Relaxed structures from a DFT study of TaCl5 adsorbed on α-cristobalite SiO2(101) with 4.9 single silanols per nm²

They can include metastable forms and reference structures, such as a clean host or a free molecule. Learned potentials proposed many of the starting structures, and made any amorphous part.

A slab (Cl5H16O64Si32Ta), relaxed in r2SCAN+rVV10 with the first 40 atoms held:
118
Lattice="12.8567 0 0 -2.0524 12.6918 0 0 0 29" pbc="T T F"
H 7.08 2.814 5
H 3.353 5.987 5
H -0.375 9.16 5
H 8.755 12.333 5
H 1.73 0.184 5.474
H 10.859 3.357 5.474
H 7.132 6.53 5.474
H 3.405 9.703 5.474
O 5.86 1.102 6.332
O 2.133 4.275 6.332
O 11.262 7.448 6.332
O 7.535 10.621 6.332
Si 6.589 2.542 6.355
Si 2.862 5.715 6.355
Si -0.866 8.888 6.355
Si 8.264 12.061 6.355
Si 2.254 0.294 6.843
O 9.267 0.518 6.773
Si 11.383 3.467 6.843
O 5.539 3.691 6.773
Si 7.656 6.64 6.843
O 1.812 6.864 6.773
Si 3.929 9.813 6.843
O 10.941 10.037 6.773
O 0 2.816 6.898
O 9.129 5.989 6.898
O 5.402 9.162 6.898
O 1.675 12.335 6.898
Si 5.232 0.017 7.345
O 2.383 1.84 7.29
Si 1.505 3.19 7.345
O 11.512 5.013 7.29
Si 10.634 6.363 7.345
O 7.785 8.186 7.29
Si 6.907 9.536 7.345
O 4.058 11.358 7.29
O 7.806 2.577 7.414
O 4.078 5.75 7.414
O 0.351 8.923 7.414
O 9.48 12.096 7.414
Si 10.774 11.234 7.842
Si 9.11 1.719 7.854
O 10.41 2.677 7.863
Si 5.377 4.892 7.857
O 6.68 5.845 7.864
Si 1.65 8.067 7.855
O 2.953 9.021 7.863
O -0.778 12.191 7.868
O 5.271 0.638 8.834
O 1.488 3.829 8.826
O 10.674 7.026 8.81
O 6.92 10.181 8.822
O 10.526 10.621 9.314
O 8.975 1.141 9.357
O 5.174 4.329 9.36
O 1.461 7.517 9.364
O 9.221 5.343 10.183
Si 9.994 6.763 10.243
Si 4.63 0.402 10.293
Si 0.885 3.62 10.301
O 5.501 8.52 10.266
Si 6.277 9.943 10.28
O 1.766 11.691 10.276
O 0.157 2.167 10.369
O 3.617 1.626 10.602
O 8.947 7.944 10.574
O 5.267 11.151 10.633
O -0.152 4.791 10.675
Si 11.055 10.778 10.828
Si 9.425 1.388 10.896
Si 5.682 4.531 10.889
Si 1.944 7.719 10.899
O -0.323 10.156 10.969
O 7.162 3.928 11.081
O 3.415 7.104 11.118
O 10.902 0.786 11.198
O 9.551 2.959 11.229
O -1.662 12.348 11.198
Si 8.701 4.324 11.336
O 5.782 6.093 11.282
O 2.055 9.278 11.319
Si 1.175 10.632 11.346
O 5.779 0.405 11.424
Si 12.466 1.042 11.381
O 2.098 3.675 11.363
O 11.149 6.793 11.37
Si 4.958 7.478 11.391
O 7.461 9.963 11.382
Si 3.378 2.759 11.732
Si 8.741 9.049 11.743
O 8.363 0.63 11.832
Si -0.391 5.955 11.79
O 0.896 6.932 11.847
O 10.053 9.999 11.821
Si 5.079 12.273 11.797
O 4.671 3.716 11.862
O 8.898 5.049 12.781
O 1.254 11.405 12.775
O 0.009 1.579 12.924
O 5.128 8.156 12.859
H 0.973 1.784 13.017
O 2.892 2.038 13.115
O 8.385 8.317 13.148
H 9.743 4.894 13.226
O -0.783 5.339 13.232
H 6.026 8.198 13.215
H 8.709 7.417 13.276
H 4.681 10.687 13.321
O 4.979 11.599 13.257
H 3.312 1.216 13.392
H 0.755 11.077 13.528
H -0.198 4.772 13.751
Cl 9.015 12.058 14.155
Cl 10.316 2.523 14.421
Ta 12.127 1.212 15.036
Cl -0.784 12.669 15.197
Cl 0.535 3.178 15.375
Cl 11.53 0.928 17.191

A slab (Cl5H16O64Si32Ta), relaxed in r2SCAN+rVV10 with the first 40 atoms held:
118
Lattice="12.8567 0 0 -2.0524 12.6918 0 0 0 29" pbc="T T F"
H 7.08 2.814 5
H 3.353 5.987 5
H -0.375 9.16 5
H 8.755 12.333 5
H 1.73 0.184 5.474
H 10.859 3.357 5.474
H 7.132 6.53 5.474
H 3.405 9.703 5.474
O 5.86 1.102 6.332
O 2.133 4.275 6.332
O 11.262 7.448 6.332
O 7.535 10.621 6.332
Si 6.589 2.542 6.355
Si 2.862 5.715 6.355
Si -0.866 8.888 6.355
Si 8.264 12.061 6.355
Si 2.254 0.294 6.843
O 9.267 0.518 6.773
Si 11.383 3.467 6.843
O 5.539 3.691 6.773
Si 7.656 6.64 6.843
O 1.812 6.864 6.773
Si 3.929 9.813 6.843
O 10.941 10.037 6.773
O 0 2.816 6.898
O 9.129 5.989 6.898
O 5.402 9.162 6.898
O 1.675 12.335 6.898
Si 5.232 0.017 7.345
O 2.383 1.84 7.29
Si 1.505 3.19 7.345
O 11.512 5.013 7.29
Si 10.634 6.363 7.345
O 7.785 8.186 7.29
Si 6.907 9.536 7.345
O 4.058 11.358 7.29
O 7.806 2.577 7.414
O 4.078 5.75 7.414
O 0.351 8.923 7.414
O 9.48 12.096 7.414
Si 5.381 4.894 7.849
Si 9.1 1.716 7.851
O 10.407 2.669 7.865
O 6.681 5.849 7.864
Si 1.651 8.068 7.859
O 2.956 9.019 7.863
Si 10.776 11.239 7.853
O -0.773 12.19 7.865
O 5.285 0.655 8.823
O 1.518 3.791 8.848
O 10.656 6.993 8.827
O 6.938 10.174 8.823
O 8.854 1.133 9.333
O 5.202 4.321 9.35
O 1.466 7.537 9.376
O 10.557 10.684 9.354
Si 4.62 0.341 10.248
O 0.031 2.128 10.247
O 9.241 5.287 10.241
O 5.513 8.469 10.224
O 1.788 11.616 10.168
Si 0.852 3.521 10.296
Si 10.002 6.717 10.272
Si 6.277 9.899 10.263
O 3.564 1.521 10.591
O 8.969 7.908 10.62
O 5.238 11.084 10.606
O -0.113 4.755 10.672
Si 9.366 1.296 10.86
Si 5.69 4.515 10.882
Si 1.941 7.715 10.918
Si 11.045 10.858 10.888
O 10.83 0.638 11.004
O 7.157 3.904 11.129
O 3.42 7.116 11.136
O -0.326 10.255 11.055
O 9.518 2.854 11.26
O 5.775 6.068 11.301
Si 1.204 10.651 11.341
O -1.7 12.41 11.333
O 5.747 0.363 11.401
Si 12.338 1.083 11.367
O 2.026 3.459 11.419
Si 8.714 4.248 11.38
O 11.17 6.746 11.388
Si 4.971 7.464 11.382
O 2.034 9.271 11.369
O 7.439 9.921 11.387
Si 3.395 2.675 11.698
O 8.331 0.519 11.829
O 4.624 3.696 11.791
Si -0.366 5.904 11.79
Si 8.747 9.045 11.756
O 10.029 10.029 11.834
Si 5.022 12.197 11.768
O 0.907 6.9 11.852
O 1.332 11.497 12.739
O 12.444 1.841 12.789
O 8.942 4.925 12.841
O 5.198 8.179 12.83
H 3.274 0.854 13.024
O 3.309 1.827 13.146
H 9.833 4.85 13.209
O -0.744 5.258 13.228
H 6.092 8.112 13.195
O 8.382 8.345 13.178
O 4.716 11.47 13.184
H 5.006 10.558 13.291
H 2.113 11.355 13.29
H 8.793 7.499 13.384
H 0.03 1.443 13.551
H -0.142 4.615 13.62
Cl 2.151 4.194 14.613
Cl 5.324 3.454 14.919
Cl 1.353 1.062 15.348
Ta 3.363 2.323 15.343
Cl 4.535 0.32 15.453
Cl 3.28 2.762 17.555

A slab (Cl5H16O64Si32Ta), relaxed in r2SCAN+rVV10 with the first 40 atoms held:
118
Lattice="12.8567 0 0 -2.0524 12.6918 0 0 0 29" pbc="T T F"
H 7.08 2.814 5
H 3.353 5.987 5
H -0.375 9.16 5
H 8.755 12.333 5
H 1.73 0.184 5.474
H 10.859 3.357 5.474
H 7.132 6.53 5.474
H 3.405 9.703 5.474
O 5.86 1.102 6.332
O 2.133 4.275 6.332
O 11.262 7.448 6.332
O 7.535 10.621 6.332
Si 6.589 2.542 6.355
Si 2.862 5.715 6.355
Si -0.866 8.888 6.355
Si 8.264 12.061 6.355
Si 2.254 0.294 6.843
O 9.267 0.518 6.773
Si 11.383 3.467 6.843
O 5.539 3.691 6.773
Si 7.656 6.64 6.843
O 1.812 6.864 6.773
Si 3.929 9.813 6.843
O 10.941 10.037 6.773
O 0 2.816 6.898
O 9.129 5.989 6.898
O 5.402 9.162 6.898
O 1.675 12.335 6.898
Si 5.232 0.017 7.345
O 2.383 1.84 7.29
Si 1.505 3.19 7.345
O 11.512 5.013 7.29
Si 10.634 6.363 7.345
O 7.785 8.186 7.29
Si 6.907 9.536 7.345
O 4.058 11.358 7.29
O 7.806 2.577 7.414
O 4.078 5.75 7.414
O 0.351 8.923 7.414
O 9.48 12.096 7.414
Si 10.783 11.24 7.849
Si 9.106 1.722 7.859
O 10.41 2.673 7.863
Si 5.374 4.893 7.853
O 6.682 5.844 7.865
Si 1.646 8.063 7.85
O 2.952 9.015 7.864
O -0.774 12.195 7.864
O 5.254 0.647 8.828
O 1.536 3.827 8.823
O 10.687 7.001 8.822
O 6.921 10.137 8.848
O 1.4 7.479 9.333
O 8.921 1.192 9.377
O 5.154 4.338 9.353
O 10.604 10.667 9.35
O 0.114 2.121 10.225
O 9.244 5.268 10.167
Si 10.023 6.686 10.248
O 5.434 8.474 10.246
O 1.787 11.633 10.243
Si 4.6 0.371 10.274
Si 0.875 3.552 10.263
Si 6.255 9.867 10.296
O 3.568 1.563 10.623
O -0.164 4.736 10.606
O 8.966 7.865 10.591
O 5.291 11.1 10.673
Si 9.396 1.369 10.919
Si 5.643 4.512 10.886
Si 1.913 7.641 10.859
Si 11.092 10.858 10.883
O 3.376 6.983 11.002
O 10.875 0.77 11.136
O 7.129 3.908 11.051
O -0.297 10.248 11.128
Si 8.658 4.305 11.339
O 5.756 6.064 11.331
O 2.064 9.198 11.259
O -1.68 12.411 11.303
O 5.769 0.4 11.388
Si 12.427 1.117 11.383
O 9.489 2.924 11.371
O 2.038 3.576 11.387
O 11.15 6.708 11.401
Si 4.885 7.428 11.366
O 7.429 9.804 11.419
Si 1.26 10.592 11.38
Si 8.798 9.019 11.699
Si 3.346 2.701 11.757
O 4.628 3.684 11.834
Si -0.379 5.849 11.768
O 0.878 6.864 11.827
O 10.028 10.038 11.792
Si 5.037 12.249 11.791
O 8.363 0.553 11.853
O 8.783 5.153 12.737
O -0.203 1.832 12.83
O 4.991 8.186 12.788
O 1.487 11.266 12.843
H 8.674 7.195 13.02
O 8.709 8.168 13.145
H 0.691 1.767 13.195
O 2.981 2.004 13.181
O -0.683 5.124 13.185
H 2.379 11.192 13.209
O 4.659 11.603 13.229
H -0.395 4.21 13.291
H 9.559 5.008 13.293
H 3.399 1.164 13.394
H 5.431 7.786 13.549
H 5.258 10.957 13.619
Cl 7.539 10.522 14.624
Cl 10.716 9.789 14.926
Cl 6.753 7.383 15.34
Ta 8.757 8.652 15.344
Cl 9.935 6.651 15.448
Cl 8.672 9.079 17.558

A slab (Cl5H16O64Si32Ta), relaxed in r2SCAN+rVV10 with the first 40 atoms held:
118
Lattice="12.8567 0 0 -2.0524 12.6918 0 0 0 29" pbc="T T F"
H 7.08 2.814 5
H 3.353 5.987 5
H -0.375 9.16 5
H 8.755 12.333 5
H 1.73 0.184 5.474
H 10.859 3.357 5.474
H 7.132 6.53 5.474
H 3.405 9.703 5.474
O 5.86 1.102 6.332
O 2.133 4.275 6.332
O 11.262 7.448 6.332
O 7.535 10.621 6.332
Si 6.589 2.542 6.355
Si 2.862 5.715 6.355
Si -0.866 8.888 6.355
Si 8.264 12.061 6.355
Si 2.254 0.294 6.843
O 9.267 0.518 6.773
Si 11.383 3.467 6.843
O 5.539 3.691 6.773
Si 7.656 6.64 6.843
O 1.812 6.864 6.773
Si 3.929 9.813 6.843
O 10.941 10.037 6.773
O 0 2.816 6.898
O 9.129 5.989 6.898
O 5.402 9.162 6.898
O 1.675 12.335 6.898
Si 5.232 0.017 7.345
O 2.383 1.84 7.29
Si 1.505 3.19 7.345
O 11.512 5.013 7.29
Si 10.634 6.363 7.345
O 7.785 8.186 7.29
Si 6.907 9.536 7.345
O 4.058 11.358 7.29
O 7.806 2.577 7.414
O 4.078 5.75 7.414
O 0.351 8.923 7.414
O 9.48 12.096 7.414
Si 5.378 4.889 7.848
Si 9.106 1.719 7.853
O 10.406 2.677 7.862
O 6.675 5.852 7.865
Si 1.654 8.065 7.854
O 2.955 9.021 7.863
Si 10.778 11.237 7.853
O -0.775 12.191 7.864
O 5.259 0.681 8.811
O 1.51 3.835 8.825
O 10.658 7.016 8.818
O 6.882 10.183 8.823
O 5.193 4.281 9.333
O 10.569 10.658 9.348
O 8.93 1.14 9.35
O 1.504 7.49 9.359
Si 4.569 0.453 10.246
O 9.171 5.392 10.237
O 1.727 11.733 10.207
O 0.059 2.213 10.287
Si 0.852 3.624 10.282
Si 9.975 6.796 10.258
Si 6.255 10.016 10.293
O 5.494 8.582 10.379
O 3.54 1.657 10.56
O -0.142 4.853 10.618
O 8.968 8.022 10.571
O 5.24 11.214 10.642
Si 9.407 1.386 10.881
Si 5.674 4.491 10.863
Si 1.943 7.752 10.898
Si 11.07 10.881 10.875
O 7.152 3.912 11.121
O -0.313 10.271 11.086
O 10.865 0.758 11.152
O 9.548 2.961 11.207
O 5.775 6.074 11.182
O 3.413 7.149 11.215
O 2.073 9.326 11.214
O -1.669 12.449 11.226
Si 1.221 10.689 11.344
O 5.722 0.493 11.376
Si 12.413 1.135 11.399
O 2.028 3.653 11.395
Si 8.693 4.319 11.363
O 11.129 6.815 11.39
Si 4.973 7.442 11.389
O 7.462 10.066 11.363
Si 3.332 2.756 11.735
Si 8.741 9.144 11.717
O 8.332 0.651 11.84
O 4.63 3.719 11.819
Si -0.389 5.983 11.756
O 0.873 6.992 11.836
Si 4.999 12.357 11.78
O 10.042 10.089 11.852
O 8.91 4.981 12.832
O 1.415 11.394 12.796
O -0.213 1.754 12.882
O 5.365 7.974 12.933
H 6.328 8.175 13.027
O 2.974 2.02 13.139
O 8.252 8.415 13.095
H 0.697 1.736 13.209
H 9.801 4.923 13.201
O -0.742 5.306 13.191
O 4.62 11.717 13.214
H 3.386 1.167 13.319
H 2.239 11.202 13.263
H 8.663 7.594 13.39
H -0.166 4.619 13.537
H 5.217 11.172 13.741
Cl 3.563 5.751 14.186
Cl 2.813 8.906 14.418
Ta 4.639 7.606 15.058
Cl 6.619 6.393 15.2
Cl 5.875 9.59 15.389
Cl 4.024 7.337 17.211

A slab (Cl5H16O64Si32Ta), relaxed in r2SCAN+rVV10 with the first 40 atoms held:
118
Lattice="12.8567 0 0 -2.0524 12.6918 0 0 0 29" pbc="T T F"
H 7.08 2.814 5
H 3.353 5.987 5
H -0.375 9.16 5
H 8.755 12.333 5
H 1.73 0.184 5.474
H 10.859 3.357 5.474
H 7.132 6.53 5.474
H 3.405 9.703 5.474
O 5.86 1.102 6.332
O 2.133 4.275 6.332
O 11.262 7.448 6.332
O 7.535 10.621 6.332
Si 6.589 2.542 6.355
Si 2.862 5.715 6.355
Si -0.866 8.888 6.355
Si 8.264 12.061 6.355
Si 2.254 0.294 6.843
O 9.267 0.518 6.773
Si 11.383 3.467 6.843
O 5.539 3.691 6.773
Si 7.656 6.64 6.843
O 1.812 6.864 6.773
Si 3.929 9.813 6.843
O 10.941 10.037 6.773
O 0 2.816 6.898
O 9.129 5.989 6.898
O 5.402 9.162 6.898
O 1.675 12.335 6.898
Si 5.232 0.017 7.345
O 2.383 1.84 7.29
Si 1.505 3.19 7.345
O 11.512 5.013 7.29
Si 10.634 6.363 7.345
O 7.785 8.186 7.29
Si 6.907 9.536 7.345
O 4.058 11.358 7.29
O 7.806 2.577 7.414
O 4.078 5.75 7.414
O 0.351 8.923 7.414
O 9.48 12.096 7.414
Si 10.783 11.241 7.848
Si 9.101 1.721 7.853
O 10.411 2.667 7.865
Si 5.377 4.894 7.852
O 6.682 5.846 7.864
Si 1.646 8.063 7.851
O 2.953 9.015 7.864
O -0.774 12.196 7.865
O 5.259 0.651 8.825
O 1.538 3.791 8.842
O 10.691 7.003 8.823
O 6.932 10.142 8.845
O 1.408 7.488 9.34
O 8.869 1.175 9.356
O 5.178 4.337 9.353
O 10.601 10.675 9.351
O 9.315 5.219 10.165
O 5.457 8.455 10.219
O 1.805 11.624 10.229
Si 4.617 0.364 10.274
O 0.122 2.122 10.306
Si 0.922 3.533 10.309
Si 10.049 6.658 10.252
Si 6.271 9.85 10.289
O 3.583 1.546 10.642
O -0.102 4.734 10.648
O 8.964 7.806 10.615
O 5.296 11.067 10.681
Si 9.392 1.316 10.881
Si 5.684 4.51 10.882
Si 1.937 7.65 10.861
Si 11.097 10.838 10.883
O 10.864 0.669 10.997
O 7.173 3.909 11.043
O 3.398 6.984 10.993
O -0.284 10.24 11.101
Si 8.713 4.259 11.333
O 5.79 6.063 11.326
Si 4.911 7.42 11.349
O 2.087 9.206 11.269
O 5.792 0.378 11.381
Si 12.38 1.072 11.378
O 9.521 2.863 11.351
O 2.089 3.543 11.422
O 11.184 6.706 11.397
O 7.446 9.775 11.41
Si 1.268 10.594 11.368
O -1.697 12.379 11.358
Si 8.807 8.983 11.7
Si 3.412 2.678 11.797
O 4.672 3.693 11.829
Si -0.343 5.863 11.784
O 0.91 6.88 11.844
O 10.049 9.988 11.781
Si 5.047 12.22 11.794
O 8.384 0.51 11.852
O 8.864 5.083 12.742
O 12.502 1.807 12.826
O 5.022 8.194 12.765
O 1.458 11.29 12.827
H 8.704 7.191 13.069
O 3.242 1.994 13.249
H 9.689 4.975 13.234
O -0.678 5.167 13.212
O 8.718 8.166 13.167
H 2.346 11.248 13.209
O 4.671 11.579 13.235
H 3.223 1.032 13.29
H -0.25 4.327 13.407
H 5.449 7.799 13.534
H 12.469 1.261 13.615
H 5.249 10.902 13.602
Cl 7.774 10.679 14.513
Cl 10.882 9.706 14.859
Ta 8.833 8.753 15.337
Cl 6.725 7.679 15.438
Cl 9.84 6.67 15.514
Cl 8.819 9.301 17.527
